Relaxed structures from a DFT study of a vacancy of B next to interstitial H in BN (P63/mmc); at the measured lattice

They can include metastable forms, forms that only their symmetry keeps from distorting, and reference structures, such as a clean host or a free molecule. Many lattices were held, and may come from another functional. Learned potentials proposed many of the starting structures, and made any amorphous part.

A supercell with the defect (83 B, 1 H and 84 N atoms, charge -1, net moment 1 μB), relaxed in HSE06:
168
Lattice="-8.764 6.5056 -6.661 -8.764 6.5056 6.661 8.764 6.5056 -6.661" pbc="T T T"
N 0.086 11.583 -11.66
H -1.729 12.021 -11.655
N -1.204 13.822 -11.659
B -0.002 11.577 -8.356
B -1.251 13.741 -8.356
B -6.259 9.406 -8.323
B -3.754 9.407 -8.334
B -1.251 9.408 -8.342
B 1.251 9.408 -8.338
B 3.755 9.407 -8.326
N -5.007 10.129 -8.329
N -2.504 10.129 -8.337
N 0 10.129 -8.34
N 2.504 10.129 -8.332
B -5.006 11.576 -8.333
B -2.501 11.576 -8.349
N -6.26 12.298 -8.327
N -3.756 12.298 -8.336
N -1.252 12.298 -8.34
B -6.26 13.744 -8.326
B -3.755 13.743 -8.34
N -5.008 14.466 -8.329
N -2.504 14.466 -8.34
B -5.009 15.912 -8.327
N -6.26 16.635 -8.321
N 6.149 5.006 -4.993
N -6.228 5.082 -4.997
N -3.742 5.075 -4.996
N -1.251 5.068 -4.996
N 1.237 5.062 -4.996
N 3.716 5.053 -4.995
B -7.499 5.813 -4.998
B -4.992 5.803 -4.996
B -2.497 5.796 -4.996
B -0.003 5.79 -4.996
B 2.487 5.784 -4.996
B 4.974 5.771 -4.995
N -2.493 7.242 -4.996
N 0.004 7.236 -4.996
N 2.504 7.232 -4.996
N 5.01 7.225 -4.996
N -7.474 7.266 -4.998
N -4.986 7.251 -4.997
B 3.771 7.948 -4.996
B 6.295 7.931 -4.997
B -8.742 7.971 -4.997
B -6.242 7.977 -4.997
B -3.744 7.969 -4.996
B -1.244 7.962 -4.996
B 1.259 7.956 -4.996
N -8.741 9.438 -4.997
N -6.242 9.428 -4.996
N -3.744 9.417 -4.996
N -1.245 9.408 -4.996
N 1.257 9.401 -4.996
N 3.763 9.399 -4.996
B -10.004 10.133 -4.996
B -4.997 10.144 -4.996
B -2.496 10.134 -4.996
B 0.007 10.126 -4.996
B 2.513 10.119 -4.996
B -7.498 10.151 -4.996
N -10.01 11.586 -4.996
N -7.502 11.598 -4.996
N -4.999 11.59 -4.996
N -2.498 11.579 -4.996
N 0.002 11.571 -4.996
B -8.76 12.315 -4.996
B -6.253 12.316 -4.996
B -3.749 12.306 -4.996
B -1.248 12.297 -4.996
N -1.252 13.741 -4.996
N -8.762 13.759 -4.996
N -6.255 13.76 -4.996
N -3.751 13.75 -4.996
B -10.018 14.486 -4.996
B -7.511 14.489 -4.996
B -5.003 14.478 -4.996
B -2.501 14.469 -4.996
N -10.027 15.923 -4.996
N -7.507 15.928 -4.997
N -5 15.92 -4.996
B -8.775 16.685 -4.997
B -6.257 16.651 -4.996
B -2.504 2.899 -1.653
B 0 2.898 -1.653
N -3.756 3.623 -1.662
N -1.252 3.623 -1.657
N 1.253 3.623 -1.661
B -6.262 5.07 -1.676
B -3.756 5.069 -1.664
B -1.252 5.068 -1.658
B 1.253 5.069 -1.662
N -7.512 5.793 -1.678
N -5.008 5.792 -1.668
N -2.504 5.792 -1.662
N 0 5.792 -1.661
B -7.513 7.237 -1.683
B -5.008 7.238 -1.668
B -2.503 7.238 -1.659
B 0 7.238 -1.658
N -8.763 7.961 -1.679
N -6.259 7.961 -1.67
N -3.755 7.961 -1.662
N -1.252 7.96 -1.658
N 1.252 7.961 -1.66
B -11.268 9.404 -1.678
B -8.764 9.404 -1.678
B -6.259 9.406 -1.669
B -3.754 9.407 -1.657
B 1.251 9.408 -1.653
N -12.52 10.129 -1.669
N -10.016 10.129 -1.674
N -7.511 10.129 -1.67
N -5.007 10.129 -1.662
N -2.503 10.129 -1.654
N 0 10.129 -1.651
B -15.026 11.576 -1.655
B -12.52 11.575 -1.667
B -10.016 11.574 -1.673
B -7.511 11.574 -1.669
B -5.006 11.576 -1.659
N -13.772 12.298 -1.663
N -11.268 12.297 -1.669
N -8.764 12.297 -1.67
N -6.26 12.298 -1.665
N -3.756 12.298 -1.655
N -1.252 12.298 -1.652
B -13.772 13.744 -1.663
B -11.267 13.744 -1.671
B -8.764 13.744 -1.672
B -6.26 13.744 -1.666
B -3.755 13.743 -1.652
N -15.023 14.466 -1.66
N -12.519 14.466 -1.668
N -10.016 14.466 -1.672
N -7.512 14.466 -1.67
N -5.008 14.466 -1.662
N -2.504 14.466 -1.652
B -1.251 9.408 -1.649
B -2.501 11.576 -1.643
B -0.002 11.577 -1.636
B -1.251 13.741 -1.636
N -2.493 2.903 1.665
B -3.742 3.615 1.665
N -6.259 5.059 1.665
N -3.752 5.066 1.665
B -7.51 5.783 1.665
B -5.007 5.779 1.665
B -2.499 5.796 1.666
N -7.518 7.227 1.665
N -5.019 7.221 1.665
N -2.506 7.239 1.666
B -6.268 7.948 1.665
B -3.769 7.945 1.666
B -8.766 7.955 1.665
N -11.265 9.408 1.665
N -8.771 9.4 1.665
N -6.278 9.391 1.665
N -3.789 9.377 1.666
B -12.516 10.135 1.665
B -10.017 10.128 1.665
B -7.522 10.121 1.665
B -5.028 10.115 1.666
B -2.539 10.11 1.667
N -7.512 5.793 5.008
B -7.513 7.237 5.012
N -8.763 7.961 5.009
